Relaxed point defects in Bi2W3Te2O16 (C2/c)

Each is one defect in a periodic cell, named by the atoms that it adds and removes. Nearby atoms may have rearranged, and its site needn't be the most stable one. Unless it was free, the lattice is the bulk crystal's, which may come from another functional.

Sb in place of one Te atom (Bi8O64SbTe7W12, charge +1), loosely relaxed in HSE06:
92
Lattice="-10.7284 2.7849 0.0212 0 -11.1396 0 3.4697 -2.7849 10.7069" pbc="T T T"
O -4.31 -4.925 0.107
O -4.292 0.618 0.136
W -3.017 -6.322 0.348
O -6.74 -6.296 0.414
W -3.018 -0.833 0.361
O -6.718 -0.708 0.355
O -8.744 -8.039 1.097
O -8.668 -2.451 1.108
O -1.975 -10.229 1.262
O -1.835 -7.424 1.287
O -1.957 -4.704 1.323
O -1.834 -1.913 1.297
Bi -5.862 -4.585 1.725
Te -9.817 -4.526 1.749
Bi -5.888 0.933 1.747
Te -9.872 1.116 1.757
O -4.121 -6.166 2.2
O -4.078 -0.649 2.198
O -8.224 0.581 2.435
O 0.041 -8.815 2.53
O -8.205 -5.124 2.471
W -1.88 -9.06 2.566
W -1.839 -3.547 2.648
O 0.055 -3.247 2.568
O -3.766 -8.751 2.743
O -3.742 -3.263 2.748
O -6.191 -2.218 3.009
O -6.212 -7.742 3.061
O 0.378 -11.788 3.238
O 0.477 -6.191 3.17
Bi -8.393 -7.356 3.723
Te -4.542 -7.216 3.697
Bi -8.474 -1.812 3.682
Te -4.523 -1.717 3.676
O -1.752 -10.197 3.901
O -1.81 -7.425 3.997
O -1.717 -4.675 4
O -1.879 -1.863 3.963
O -5.635 -5.257 4.342
O -5.577 0.226 4.3
W -0.666 -6.346 4.95
W -0.828 -0.674 4.921
O -7.568 -3.47 5.088
O 0.517 -10.477 5.259
O -7.291 -9.021 5.263
O 0.6 -4.865 5.259
O -7.861 -0.555 5.412
O -7.909 -6.195 5.478
O 0.37 -7.573 5.644
W -6.621 -4.766 5.777
W -6.521 0.645 5.776
O -0.009 -1.884 5.864
O -2.144 -11.224 6.172
O -1.677 -5.904 6.375
O -4.809 -9.418 6.526
O -5.493 -6.48 6.723
O -5.412 -3.727 6.724
O -5.466 -0.951 6.711
Bi 1.062 -9.296 6.972
Te -2.733 -3.948 7.024
Sb -2.933 -9.617 7.111
Bi 1.074 -3.801 7.097
O -1.172 -8.971 7.385
O -7.719 -4.931 7.557
O -7.455 0.579 7.614
O -1.054 -3.546 7.733
O -3.465 -7.893 8.005
O -3.476 -2.398 7.965
O -7.183 -7.978 8.102
W -5.331 -7.549 8.113
W -5.365 -2.066 8.094
O 0.959 -5.957 8.238
O -7.271 -2.316 8.152
O 1.039 -11.719 8.322
O -3.181 -4.994 8.518
O -3.151 -10.627 8.679
Te 2.685 -12.249 8.986
Bi -1.458 -6.55 9.006
Te 2.566 -6.591 8.959
Bi -1.34 -12.083 9.142
O -5.33 -9.254 9.382
O -5.327 -6.407 9.424
O -5.408 -3.677 9.426
O -5.271 -0.909 9.407
O 1.394 -8.625 9.622
O 1.429 -3.152 9.637
W -4.229 -10.353 10.41
O -0.521 -10.403 10.363
O -0.541 -4.88 10.38
W -4.239 -4.76 10.384
O -2.987 -6.213 10.609
O -2.949 -11.785 10.717

Sb in place of one Te atom (Bi8O64SbTe7W12, atomic moments summing to 0.8 μB), loosely relaxed in HSE06:
92
Lattice="-10.7284 2.7849 0.0212 0 -11.1396 0 3.4697 -2.7849 10.7069" pbc="T T T"
O -4.277 -4.94 0.089
O -4.279 0.627 0.126
O -6.738 -0.736 0.341
W -3.006 -6.371 0.374
O -6.741 -6.314 0.359
W -3.006 -0.816 0.38
O -8.735 -8.061 1.064
O -8.721 -2.467 1.052
O -1.943 -10.253 1.337
O -1.835 -7.462 1.32
O -1.943 -4.696 1.337
O -1.828 -1.901 1.327
Bi -5.908 -4.606 1.665
Te -9.833 -4.47 1.7
Bi -5.912 0.942 1.701
Te -9.841 1.117 1.705
O -4.096 -6.19 2.19
O -4.08 -0.632 2.207
O -8.181 -5.008 2.36
O -8.193 0.577 2.369
O 0.081 -8.798 2.547
O 0.081 -3.228 2.559
W -1.821 -9.098 2.658
W -1.808 -3.547 2.666
O -3.717 -8.79 2.802
O -3.708 -3.239 2.804
O -6.169 -2.215 3.026
O -6.17 -7.774 3.054
O 0.447 -11.763 3.184
O 0.469 -6.184 3.157
Bi -8.432 -7.383 3.712
Te -4.506 -7.241 3.686
Bi -8.449 -1.812 3.705
Te -4.509 -1.702 3.682
O -1.702 -10.236 4.002
O -1.795 -7.446 4.019
O -1.688 -4.68 4.011
O -1.802 -1.871 4.026
O -5.618 -5.221 4.329
O -5.632 0.321 4.336
W -0.626 -6.363 4.969
W -0.667 -0.749 4.959
O -7.578 -9.05 5.092
O -7.608 -3.489 5.054
O 0.619 -10.476 5.247
O 0.636 -4.904 5.246
O -7.892 -6.198 5.458
O -7.91 -0.616 5.468
O 0.378 -7.619 5.657
W -6.626 -4.767 5.744
O 0.285 -1.993 5.736
W -6.608 -10.349 5.759
O -1.734 -11.364 6.369
O -1.618 -5.901 6.396
O -5.365 -9.295 6.693
O -5.568 -6.458 6.697
O -5.457 -3.688 6.706
O -5.579 -0.898 6.716
Bi 1.175 -9.318 7.033
Te -2.747 -3.895 7.037
Bi 1.179 -3.743 7.026
Sb -2.717 -9.518 7.079
O -7.723 -4.945 7.559
O -7.704 0.614 7.57
O -1.023 -8.88 7.673
O -1.089 -3.368 7.686
O -3.531 -7.896 7.898
O -3.542 -2.346 7.916
W -5.414 -7.6 8.029
O -7.311 -7.935 8.145
W -5.442 -2.041 8.052
O -7.347 -2.339 8.172
O 0.935 -11.7 8.375
O 0.917 -6.135 8.357
O -3.163 -4.955 8.523
O -3.167 -10.574 8.595
Te 2.59 -12.235 9.019
Te 2.574 -6.666 9.016
Bi -1.363 -6.576 9
Bi -1.372 -12.119 9.08
O -5.405 -9.255 9.406
O -5.306 -6.461 9.368
O -5.425 -3.687 9.398
O -5.315 -0.903 9.39
O 1.461 -8.694 9.662
O 1.452 -3.124 9.666
W -4.259 -10.356 10.349
W -4.255 -4.784 10.34
O -0.526 -10.427 10.39
O -0.521 -4.865 10.392
O -2.993 -6.23 10.601
O -2.985 -11.808 10.658

Sb in place of one Te atom (Bi8O64SbTe7W12, charge -1), loosely relaxed in HSE06:
92
Lattice="-10.7284 2.7849 0.0212 0 -11.1396 0 3.4697 -2.7849 10.7069" pbc="T T T"
O -4.275 -4.943 0.095
O -4.279 0.631 0.113
O -6.721 -0.743 0.337
W -2.991 -6.376 0.391
O -6.731 -6.301 0.362
W -3.015 -0.819 0.365
O -8.702 -8.076 1.045
O -8.718 -2.448 1.068
O -1.936 -10.251 1.331
O -1.817 -7.466 1.323
O -1.945 -4.691 1.334
O -1.829 -1.9 1.319
Bi -5.903 -4.601 1.666
Te -9.833 -4.463 1.692
Bi -5.903 0.942 1.691
Te -9.808 1.123 1.673
O -4.082 -6.191 2.201
O -4.073 -0.623 2.211
O -8.174 -4.985 2.345
O -8.171 0.551 2.34
O 0.1 -8.799 2.547
O 0.091 -3.222 2.532
W -1.801 -9.124 2.676
W -1.794 -3.534 2.661
O -3.698 -8.802 2.817
O -3.704 -3.233 2.81
O -6.16 -2.203 3.042
O 0.488 -11.76 3.144
O -6.155 -7.781 3.057
O 0.468 -6.187 3.152
Bi -8.446 -7.392 3.714
Te -4.495 -7.251 3.689
Bi -8.439 -1.815 3.709
Te -4.495 -1.687 3.685
O -1.664 -10.274 4.003
O -1.791 -7.454 4.003
O -1.674 -4.681 4.001
O -1.789 -1.896 4.018
O -5.61 -5.229 4.34
O -5.606 0.338 4.362
O -7.626 -9.083 5.032
W -0.63 -6.366 4.96
O -7.612 -3.504 5.041
W -0.609 -0.818 4.972
O 0.64 -10.5 5.255
O 0.643 -4.933 5.252
O -7.895 -6.202 5.462
O -7.888 -0.65 5.479
O 0.355 -7.641 5.648
O 0.401 -2.095 5.633
W -6.635 -4.783 5.748
W -6.629 -10.331 5.761
O -1.584 -11.538 6.4
O -1.64 -5.918 6.381
O -5.504 -9.228 6.723
O -5.574 -6.43 6.72
O -5.475 -3.673 6.709
O -5.585 -0.875 6.726
Sb -2.738 -9.441 6.996
Te -2.76 -3.892 7.044
Bi 1.185 -3.739 7.021
Bi 1.117 -9.318 7.063
O -7.737 -4.94 7.56
O -7.748 0.636 7.557
O -1.094 -3.362 7.657
O -1.036 -8.851 7.753
O -3.55 -2.334 7.908
O -3.583 -7.861 7.975
W -5.455 -2.032 8.05
W -5.428 -7.566 8.067
O -7.352 -7.892 8.195
O -7.36 -2.333 8.183
O 0.908 -11.68 8.362
O 0.901 -6.168 8.372
O -3.177 -4.95 8.525
O -3.159 -10.501 8.599
Te 2.568 -12.205 9.012
Te 2.569 -6.673 9.02
Bi -1.371 -6.649 8.972
Bi -1.407 -12.066 9.059
O -5.435 -9.23 9.431
O -5.371 -6.414 9.407
O -5.425 -3.664 9.413
O -5.313 -0.888 9.382
O 1.466 -8.702 9.672
O 1.441 -3.14 9.652
W -4.241 -10.332 10.317
W -4.261 -4.781 10.343
O -0.521 -10.43 10.415
O -0.533 -4.87 10.396
O -3.013 -6.242 10.6
O -2.984 -11.81 10.653

Ti in place of one Bi atom (Bi7O64Te8TiW12, charge +1), loosely relaxed in r2SCAN:
92
Lattice="-10.7284 2.7849 0.0212 0 -11.1396 0 3.4697 -2.7849 10.7069" pbc="T T T"
O -4.27 -4.893 0.15
O -4.257 0.645 0.07
O -6.705 -6.268 0.317
O -6.711 -0.677 0.251
W -3.071 -6.369 0.367
W -2.991 -0.803 0.365
O -8.759 -2.304 1.016
O -8.669 -8.027 1.068
O -1.835 -1.917 1.296
O -2 -10.284 1.39
O -1.955 -7.478 1.358
O -1.91 -4.733 1.368
Bi -5.866 0.939 1.625
Bi -5.98 -4.595 1.74
Te -9.92 -4.477 1.676
Te -9.728 1.206 1.738
O -4.289 -6.293 2.188
O -4.123 -0.653 2.161
O -8.219 -4.865 2.274
O -8.11 0.512 2.34
O 0.006 -8.783 2.513
O 0.134 -3.171 2.585
W -1.889 -9.095 2.698
W -1.755 -3.539 2.66
O -3.675 -3.249 2.818
O -3.821 -8.832 2.863
O -6.172 -2.247 3.035
O -6.469 -7.742 3.246
O 0.405 -6.172 3.155
O 0.776 -11.664 3.274
Te -4.686 -7.26 3.746
Bi -8.511 -1.826 3.653
Te -4.499 -1.722 3.668
O -1.637 -10.228 4.048
O -1.674 -4.638 4.045
O -1.714 -1.816 3.978
O -1.842 -7.443 4.061
Ti -8.254 -7.788 4.263
O -5.615 -5.236 4.287
O -5.622 0.379 4.329
W -0.636 -6.369 4.971
O -7.682 -3.585 5.01
W -0.579 -0.764 4.972
O -7.659 -9.151 5.216
O 0.644 -4.919 5.245
O 0.767 -10.491 5.271
O -7.842 -6.362 5.318
O -7.873 -0.66 5.468
O 0.341 -7.638 5.681
W -6.629 -4.785 5.723
O 0.393 -2.047 5.677
W -6.496 0.615 5.856
O -1.55 -11.422 6.417
O -1.613 -5.852 6.434
O -5.483 -3.67 6.607
O -5.445 -9.252 6.7
O -5.572 -6.465 6.68
O -5.534 -0.885 6.679
Te -2.721 -9.427 7.023
Te -2.681 -3.938 6.963
Bi 1.209 -3.775 7.042
Bi 1.142 -9.35 7.127
O -7.736 -4.992 7.496
O -7.69 0.59 7.63
O -1.064 -8.91 7.736
O -1.061 -3.34 7.668
O -3.529 -7.885 7.93
O -3.538 -2.342 7.882
O -7.344 -7.898 8.148
W -5.443 -7.583 8.054
O -7.343 -2.349 8.103
W -5.397 -2.068 8.09
O 0.933 -11.661 8.332
O 0.923 -6.149 8.318
O -3.184 -10.519 8.481
O -3.157 -4.95 8.47
Bi -1.377 -12.134 8.982
Te 2.585 -6.676 8.973
Bi -1.368 -6.538 9.033
Te 2.574 -12.227 9.051
O -5.431 -3.642 9.306
O -5.428 -9.214 9.404
O -5.334 -6.397 9.362
O -5.345 -0.86 9.361
O 1.43 -8.724 9.646
O 1.483 -3.09 9.652
O -0.584 -10.405 10.336
W -4.236 -10.318 10.339
W -4.245 -4.763 10.321
O -0.517 -4.844 10.341
O -2.993 -11.783 10.571
O -3.026 -6.182 10.619

Ti in place of one Bi atom (Bi7O64Te8TiW12, charge -1), loosely relaxed in r2SCAN:
92
Lattice="-10.7284 2.7849 0.0212 0 -11.1396 0 3.4697 -2.7849 10.7069" pbc="T T T"
O -4.214 0.711 0.113
O -4.294 -4.856 0.153
O -6.695 -0.563 0.176
W -3.06 -6.357 0.381
O -6.899 -6.157 0.386
W -2.966 -0.738 0.389
O -8.818 -8.056 0.91
O -8.748 -2.161 0.96
O -1.843 -1.895 1.341
O -1.938 -10.299 1.404
O -2.036 -7.503 1.355
O -1.963 -4.709 1.374
Bi -5.867 -4.496 1.746
Bi -5.877 1.023 1.707
Te -9.789 1.189 1.725
Te -9.289 -4.752 1.989
O -4.299 -6.265 2.171
O -4.133 -0.619 2.186
O -8.139 0.572 2.316
O 0.107 -3.188 2.597
W -1.842 -9.107 2.738
O -0.105 -8.735 2.703
W -1.796 -3.527 2.675
O -8.428 -6.289 2.846
O -3.712 -3.217 2.837
O -3.844 -8.849 2.865
O -6.175 -2.229 3.061
O 0.671 -11.652 3.231
O -6.357 -7.897 3.247
O 0.438 -6.277 3.197
Bi -8.552 -1.863 3.63
Te -4.64 -7.305 3.728
Te -4.529 -1.642 3.712
O -1.694 -4.666 4.027
O -1.724 -1.853 4.049
O -1.75 -10.287 4.106
Ti -8.348 -7.54 4.14
O -1.914 -7.448 4.114
O -5.659 0.325 4.246
O -5.688 -5.207 4.253
W -0.616 -6.392 4.93
O -7.745 -3.613 5.014
W -0.584 -0.733 4.968
O -7.698 -9.169 5.06
O 0.762 -10.434 5.24
O 0.62 -4.883 5.237
O -7.827 -6.378 5.498
O -7.862 -0.705 5.461
W -6.602 -10.4 5.737
O 0.366 -7.644 5.666
W -6.635 -4.777 5.717
O 0.426 -1.99 5.671
O -1.561 -5.824 6.429
O -1.49 -11.388 6.47
O -5.48 -3.626 6.543
O -5.461 -9.209 6.588
O -5.517 -0.853 6.616
O -5.534 -6.412 6.661
Te -2.626 -3.937 6.911
Te -2.674 -9.417 6.997
Bi 1.247 -3.777 7.02
Bi 1.217 -9.336 7.14
O -7.712 -4.946 7.548
O -1.026 -3.326 7.645
O -7.669 0.632 7.575
O -1.043 -8.843 7.702
O -3.502 -2.33 7.805
O -3.512 -7.865 7.879
W -5.406 -7.559 8.021
W -5.36 -2.014 7.977
O -7.337 -7.857 8.115
O -7.322 -2.294 8.08
O 0.96 -6.083 8.339
O 0.967 -11.654 8.361
O -3.125 -4.927 8.425
O -3.121 -10.466 8.496
Te 2.641 -12.196 9.03
Bi -1.358 -12.092 9.015
Te 2.633 -6.6 8.994
Bi -1.354 -6.466 9.038
O -5.432 -3.629 9.23
O -5.431 -9.221 9.273
O -5.292 -6.391 9.33
O -5.257 -0.839 9.278
O 1.451 -8.675 9.675
O 1.522 -3.091 9.671
W -4.269 -10.289 10.311
O -0.6 -10.338 10.274
W -4.232 -4.664 10.283
O -0.509 -4.781 10.368
O -2.963 -11.659 10.63
O -3.004 -6.1 10.622

Ti in place of one Bi atom (Bi7O64Te8TiW12, charge -3), loosely relaxed in r2SCAN:
92
Lattice="-10.7284 2.7849 0.0212 0 -11.1396 0 3.4697 -2.7849 10.7069" pbc="T T T"
O -4.326 -4.921 0.133
O -4.229 0.672 0.078
O -6.717 -0.641 0.164
O -6.93 -6.239 0.323
W -3.053 -6.387 0.392
W -2.976 -0.762 0.378
O -8.926 -8.049 0.889
O -8.838 -2.187 0.94
O -1.854 -1.919 1.338
O -1.935 -10.318 1.39
O -1.996 -7.522 1.364
O -1.985 -4.728 1.368
Bi -6.007 -4.698 1.634
Bi -5.956 0.918 1.627
Te -9.846 1.171 1.704
Te -9.31 -4.785 1.993
O -4.273 -6.299 2.171
O -4.109 -0.636 2.177
O -8.173 0.6 2.254
O 0.077 -3.203 2.583
W -1.859 -9.141 2.741
W -1.808 -3.548 2.677
O -0.11 -8.798 2.762
O -8.387 -6.293 2.82
O -3.836 -8.867 2.866
O -3.697 -3.221 2.872
O -6.171 -2.178 3.08
O 0.627 -11.679 3.22
O -6.356 -7.874 3.203
O 0.425 -6.323 3.227
Te -4.647 -7.338 3.722
Bi -8.473 -1.977 3.71
Te -4.514 -1.64 3.71
O -1.692 -4.701 4.022
O -1.795 -10.334 4.103
O -1.912 -7.479 4.139
O -1.724 -1.884 4.061
Ti -8.345 -7.574 4.157
O -5.615 -5.201 4.267
O -5.591 0.377 4.255
W -0.62 -6.402 4.939
O -7.68 -9.141 5.046
O -7.76 -3.64 5.017
W -0.591 -0.74 4.969
O 0.732 -10.436 5.237
O 0.618 -4.9 5.263
O -7.876 -0.669 5.429
O -7.841 -6.352 5.48
W -6.542 -10.401 5.743
O 0.349 -7.649 5.698
W -6.567 -4.811 5.729
O 0.423 -1.989 5.682
O -1.587 -5.814 6.43
O -1.515 -11.399 6.465
O -5.498 -3.476 6.505
O -5.47 -9.037 6.556
O -5.534 -6.263 6.7
O -5.518 -0.692 6.653
Te -2.622 -3.937 6.902
Te -2.673 -9.407 6.987
Bi 1.273 -3.736 7.004
Bi 1.26 -9.318 7.126
O -7.679 -10.452 7.569
O -7.71 -4.904 7.565
O -1.023 -3.327 7.63
O -1.038 -8.869 7.704
O -3.491 -2.3 7.763
O -3.488 -7.835 7.856
W -5.362 -2.04 7.917
W -5.407 -7.572 7.978
O -7.368 -7.791 8.123
O -7.344 -2.24 8.081
O 0.937 -6.072 8.34
O 0.943 -11.633 8.356
O -3.131 -4.909 8.421
O -3.138 -10.46 8.469
Bi -1.385 -12.08 9.007
Te 2.633 -12.14 9.008
Te 2.623 -6.546 8.984
Bi -1.393 -6.474 9.053
O -5.465 -9.144 9.29
O -5.276 -6.33 9.303
O -5.444 -3.549 9.271
O -5.25 -0.779 9.254
O 1.447 -8.703 9.69
O 1.526 -3.126 9.676
W -4.389 -10.393 10.242
O -0.586 -10.39 10.307
W -4.331 -4.728 10.259
O -0.514 -4.816 10.371
O -2.981 -11.689 10.629
O -3.015 -6.137 10.629

Ti in place of one Bi atom (Bi7O64Te8TiW12, charge -2, atomic moments summing to 0.9 μB), loosely relaxed in r2SCAN:
92
Lattice="-10.7284 2.7849 0.0212 0 -11.1396 0 3.4697 -2.7849 10.7069" pbc="T T T"
O -4.294 -4.866 0.135
O -4.218 0.709 0.109
O -6.703 -0.552 0.18
W -3.061 -6.362 0.382
O -6.911 -6.155 0.395
W -2.972 -0.738 0.381
O -8.839 -8.036 0.923
O -8.765 -2.148 0.969
O -2.018 -7.507 1.349
O -1.959 -4.698 1.35
O -1.839 -1.895 1.324
O -1.932 -10.312 1.379
Te -9.792 1.192 1.728
Bi -5.867 -4.462 1.772
Bi -5.862 1.046 1.757
Te -9.175 -4.777 1.995
O -4.27 -6.249 2.179
O -4.129 -0.623 2.177
O -8.132 0.595 2.305
O 0.112 -3.187 2.589
W -1.825 -9.122 2.721
O -0.098 -8.79 2.697
W -1.799 -3.529 2.668
O -3.692 -3.207 2.849
O -3.843 -8.849 2.856
O -8.399 -6.297 2.909
O -6.161 -2.258 3.071
O 0.667 -11.661 3.243
O -6.326 -7.896 3.217
O 0.542 -6.345 3.216
Bi -8.546 -1.852 3.624
Te -4.619 -7.305 3.717
Te -4.537 -1.607 3.726
O -1.664 -4.698 3.993
O -1.719 -1.862 4.043
O -1.776 -10.31 4.092
O -1.88 -7.464 4.103
Ti -8.33 -7.604 4.198
O -5.654 0.263 4.165
O -5.688 -5.212 4.266
W -0.596 -6.407 4.941
O -7.74 -3.612 5.022
W -0.598 -0.724 4.973
O -7.682 -9.167 5.053
O 0.627 -4.889 5.22
O 0.731 -10.432 5.259
O -7.886 -0.685 5.427
O -7.817 -6.385 5.538
W -6.534 -10.439 5.747
O 0.381 -7.655 5.689
W -6.64 -4.785 5.731
O 0.405 -1.983 5.688
O -1.55 -5.846 6.412
O -1.525 -11.382 6.468
O -5.443 -9.194 6.586
O -5.488 -3.617 6.556
O -5.567 -0.811 6.633
O -5.52 -6.398 6.685
Te -2.652 -3.886 6.935
Te -2.681 -9.416 7.003
Bi 1.265 -3.746 6.998
Bi 1.219 -9.337 7.157
O -7.71 -4.939 7.569
O -7.703 0.654 7.574
O -1.047 -8.851 7.706
O -1.031 -3.328 7.66
O -3.48 -2.296 7.78
O -3.51 -7.862 7.898
W -5.413 -7.558 8.034
W -5.401 -2.024 8.003
O -7.338 -7.849 8.126
O -7.373 -2.283 8.074
O 0.932 -6.112 8.346
O 0.937 -11.627 8.369
O -3.144 -4.919 8.429
O -3.131 -10.46 8.5
Te 2.609 -12.189 9.018
Bi -1.385 -12.101 9.015
Te 2.612 -6.593 9.005
Bi -1.36 -6.465 9.04
O -5.446 -3.632 9.237
O -5.437 -9.221 9.274
O -5.245 -0.842 9.295
O -5.298 -6.401 9.356
O 1.454 -8.7 9.674
O 1.508 -3.088 9.656
W -4.279 -10.291 10.322
O -0.61 -10.347 10.295
W -4.239 -4.652 10.297
O -0.516 -4.785 10.365
O -2.975 -11.647 10.638
O -3.011 -6.09 10.634

Ti in place of one Bi atom (Bi7O64Te8TiW12, atomic moments summing to 0.7 μB), loosely relaxed in r2SCAN:
92
Lattice="-10.7284 2.7849 0.0212 0 -11.1396 0 3.4697 -2.7849 10.7069" pbc="T T T"
O -4.239 0.694 0.099
O -4.288 -4.846 0.165
O -6.691 -0.58 0.192
W -3.05 -6.359 0.373
O -6.856 -6.172 0.376
W -2.991 -0.761 0.369
O -8.778 -8.035 0.964
O -8.708 -2.202 1.006
O -2.007 -7.496 1.334
O -1.857 -1.901 1.322
O -1.996 -10.296 1.396
O -1.953 -4.71 1.356
Bi -5.815 -4.54 1.717
Bi -5.886 0.997 1.681
Te -9.789 1.204 1.713
Te -9.431 -4.824 1.98
O -4.279 -6.247 2.185
O -4.143 -0.63 2.176
O -8.152 0.552 2.317
O -0.096 -8.809 2.588
O 0.103 -3.179 2.579
W -1.905 -9.112 2.72
W -1.797 -3.531 2.661
O -3.726 -3.236 2.821
O -3.838 -8.816 2.859
O -8.356 -6.12 2.903
O -6.196 -2.213 3.047
O 0.67 -11.643 3.22
O 0.519 -6.321 3.196
O -6.365 -7.84 3.263
Bi -8.545 -1.778 3.623
Te -4.542 -1.656 3.7
Te -4.655 -7.258 3.757
O -1.669 -4.676 4.004
O -1.729 -1.849 4.029
O -1.74 -10.266 4.081
O -1.849 -7.453 4.075
Ti -8.333 -7.514 4.161
O -5.63 -5.236 4.281
O -5.643 0.337 4.271
O -7.689 -9.149 5.048
W -0.609 -6.391 4.961
O -7.714 -3.636 4.955
W -0.575 -0.748 4.951
O 0.77 -10.434 5.227
O 0.627 -4.898 5.228
O -7.801 -6.394 5.501
O -7.858 -0.691 5.464
W -6.6 -10.384 5.745
O 0.374 -7.644 5.69
W -6.62 -4.767 5.723
O 0.43 -2.004 5.651
O -1.49 -11.392 6.441
O -1.582 -5.852 6.423
O -5.468 -9.199 6.613
O -5.488 -3.605 6.553
O -5.525 -6.404 6.69
O -5.527 -0.835 6.658
Te -2.651 -3.909 6.926
Te -2.688 -9.424 7.005
Bi 1.245 -3.782 7.03
Bi 1.198 -9.349 7.151
O -7.716 -4.934 7.524
O -1.032 -3.325 7.64
O -7.689 0.64 7.572
O -1.048 -8.871 7.71
O -3.507 -2.322 7.826
O -3.511 -7.872 7.9
W -5.41 -7.556 8.041
W -5.373 -2.001 8.008
O -7.336 -7.854 8.135
O -7.325 -2.288 8.092
O 0.957 -6.073 8.323
O 0.958 -11.634 8.359
O -3.126 -4.927 8.431
O -3.14 -10.482 8.494
Te 2.625 -12.196 9.03
Bi -1.362 -12.092 9.007
Te 2.622 -6.602 8.985
Bi -1.379 -6.477 9.016
O -5.432 -9.219 9.312
O -5.427 -3.634 9.258
O -5.278 -0.841 9.323
O -5.294 -6.395 9.36
O 1.431 -8.68 9.65
O 1.498 -3.09 9.659
W -4.259 -10.293 10.322
O -0.608 -10.34 10.296
O -0.526 -4.799 10.342
W -4.231 -4.683 10.302
O -2.966 -11.68 10.62
O -2.988 -6.114 10.614

Ti in place of one Bi atom (Bi7O64Te8TiW12, charge +1), loosely relaxed in HSE06:
92
Lattice="-10.7284 2.7849 0.0212 0 -11.1396 0 3.4697 -2.7849 10.7069" pbc="T T T"
O -4.269 0.646 0.063
O -4.279 -4.889 0.151
O -6.711 -6.277 0.318
O -6.712 -0.69 0.251
W -3.073 -6.359 0.372
W -2.988 -0.793 0.368
O -8.668 -8.035 1.045
O -8.755 -2.324 0.994
O -1.843 -1.898 1.299
O -2.027 -10.26 1.393
O -1.965 -7.458 1.367
O -1.924 -4.711 1.372
Bi -5.893 0.92 1.604
Bi -6.006 -4.613 1.717
Te -9.939 -4.457 1.683
Te -9.734 1.217 1.746
O -4.129 -0.656 2.147
O -4.311 -6.293 2.182
O -8.235 -4.865 2.239
O -8.115 0.525 2.306
O -0.013 -8.765 2.487
O 0.124 -3.147 2.562
W -1.9 -9.081 2.697
W -1.749 -3.525 2.658
O -3.657 -3.232 2.838
O -3.815 -8.816 2.887
O -6.156 -2.245 3.062
O 0.412 -6.172 3.168
O 0.792 -11.659 3.283
O -6.471 -7.746 3.267
Te -4.693 -7.257 3.736
Bi -8.477 -1.852 3.689
Te -4.484 -1.711 3.656
O -1.625 -10.209 4.035
O -1.647 -4.619 4.037
O -1.707 -1.792 3.969
O -1.842 -7.423 4.056
Ti -8.235 -7.805 4.292
O -5.621 -5.258 4.303
O -5.613 0.368 4.355
W -0.641 -6.36 4.964
O -7.674 -3.602 5.002
W -0.575 -0.754 4.967
O -7.654 -9.157 5.223
O 0.773 -10.493 5.279
O -7.852 -6.374 5.325
O 0.66 -4.928 5.251
O -7.886 -0.657 5.464
O 0.324 -7.63 5.68
W -6.632 -4.801 5.728
O 0.382 -2.04 5.673
W -6.493 0.603 5.866
O -1.549 -11.408 6.392
O -1.618 -5.834 6.409
O -5.491 -3.694 6.61
O -5.45 -9.273 6.706
O -5.587 -6.481 6.688
O -5.557 -0.904 6.694
Te -2.734 -9.438 7.029
Te -2.69 -3.948 6.967
Bi 1.183 -3.747 7.014
Bi 1.112 -9.322 7.092
O -7.745 -4.993 7.484
O -1.07 -3.344 7.637
O -7.7 0.589 7.623
O -1.075 -8.916 7.705
O -3.542 -7.902 7.906
O -3.554 -2.363 7.858
W -5.442 -7.594 8.055
O -7.325 -2.366 8.125
W -5.396 -2.089 8.099
O -7.325 -7.914 8.175
O 0.934 -6.16 8.347
O 0.939 -11.67 8.355
O -3.171 -10.517 8.493
O -3.144 -4.949 8.479
Te 2.58 -12.235 9.043
Bi -1.345 -12.106 9.007
Te 2.599 -6.689 8.961
Bi -1.337 -6.51 9.064
O -5.42 -3.663 9.304
O -5.413 -9.232 9.398
O -5.31 -6.417 9.359
O -5.318 -0.883 9.358
O 1.425 -8.712 9.672
O 1.484 -3.073 9.674
O -0.579 -10.394 10.34
W -4.232 -10.324 10.334
W -4.241 -4.773 10.318
O -0.509 -4.829 10.34
O -2.98 -11.78 10.574
O -3.007 -6.183 10.62
